Relaxed point defects in Li2BaPt3 (P6/mmm)

Each is one defect in a periodic cell, named by the atoms that it adds and removes. Nearby atoms may have rearranged, and its site needn't be the most stable one. Unless it was free, the lattice is the bulk crystal's, which may come from another functional.

One Pt vacancy (Ba9Li18Pt26), relaxed in r2SCAN:
53
Lattice="-8.2761 -4.7782 0 8.2761 -4.7782 0 0 0 12.2879" pbc="T T T"
Ba -8.27 -4.778 0.004
Ba -2.765 -4.778 0.004
Li 2.759 -7.945 0.065
Li 2.759 -1.611 0.065
Pt -1.379 -7.167 2.048
Pt 1.412 -7.055 2.048
Pt 4.105 -7.055 2.048
Pt -0.087 -4.778 2.048
Pt 5.605 -4.778 2.048
Pt 1.412 -2.502 2.048
Pt 4.105 -2.502 2.048
Pt -1.379 -2.389 2.048
Li 2.759 -7.945 4.031
Li 2.759 -1.611 4.031
Li -2.748 -7.965 4.099
Li -0.01 -6.369 4.099
Ba -8.27 -4.778 4.092
Ba -2.765 -4.778 4.092
Ba 2.759 -4.778 4.144
Li -0.01 -3.187 4.099
Li -2.748 -1.591 4.099
Pt -4.138 -7.159 6.13
Pt -1.379 -7.167 6.143
Pt 1.379 -7.176 6.13
Pt -5.517 -4.778 6.089
Pt -0.004 -4.778 6.147
Pt 5.521 -4.778 6.147
Pt -4.138 -2.397 6.13
Pt -1.379 -2.389 6.143
Pt 1.379 -2.381 6.13
Li 2.759 -7.96 8.192
Li 0.009 -6.377 8.192
Ba -2.749 -4.778 8.192
Ba 2.759 -4.778 8.192
Ba 8.267 -4.778 8.192
Li 0.009 -3.18 8.192
Li 5.509 -3.18 8.192
Li -2.767 -1.599 8.192
Li 2.759 -1.597 8.192
Pt -1.379 -7.167 10.241
Pt -0.004 -4.778 10.237
Pt 5.521 -4.778 10.237
Pt -1.379 -2.389 10.241
Pt -4.138 -7.159 10.254
Pt 1.379 -7.176 10.254
Pt -5.517 -4.778 10.295
Pt -4.138 -2.397 10.254
Pt 1.379 -2.381 10.254
Ba 2.759 -4.778 12.24
Li -2.748 -7.965 12.285
Li -0.01 -6.369 12.285
Li -0.01 -3.187 12.285
Li -2.748 -1.591 12.285
